Relaxed surfaces of Rh2Pd3 (R-3m)

Miller indices refer to the conventional cell with roughly a = 2.7 Å, c = 33.1 Å. A slab's termination, or an adsorbate's site, needn't be the most stable one. Unless it was free, the lattice is the bulk crystal's, which may come from another functional.

A (0001) slab (3 Pd and 2 Rh atoms), relaxed in PBEsol with the first atom held:
5
Lattice="2.7158 0 0 -1.3579 2.352 0 0 0 23.1249" pbc="T T F"
Rh 0 1.568 11.477
Pd 0 0 7.173
Rh 1.358 0.784 9.391
Pd 0 0 13.674
Pd 1.358 0.784 15.934

A (01-15) slab (18 Pd and 12 Rh atoms), relaxed in PBEsol:
30
Lattice="2.7158 0 0 1.3579 11.7262 0 0 0 25.4619" pbc="T T F"
Pd 2.716 0.085 7.14
Pd 1.358 6.963 7.139
Pd 2.716 9.395 7.133
Rh 1.358 2.394 7.315
Rh 2.716 4.608 7.311
Pd 2.716 6.231 9.414
Pd 1.358 8.607 9.371
Pd 2.716 10.993 9.377
Rh 2.716 1.597 9.452
Rh 1.358 3.87 9.452
Rh 1.358 0.825 11.622
Rh 2.716 3.067 11.622
Pd 1.358 5.41 11.634
Pd 2.716 7.813 11.614
Pd 1.358 10.208 11.606
Rh 2.716 0.011 13.84
Rh 1.358 2.252 13.84
Pd 1.358 6.991 13.847
Pd 2.716 9.393 13.828
Pd 2.716 4.596 13.856
Rh 2.716 1.48 16.01
Pd 1.358 8.573 16.048
Rh 2.716 10.933 16.01
Pd 1.358 3.81 16.085
Pd 2.716 6.197 16.09
Rh 1.358 0.683 18.147
Rh 1.358 10.196 18.151
Pd 2.716 2.993 18.322
Pd 1.358 5.409 18.329
Pd 2.716 7.841 18.323
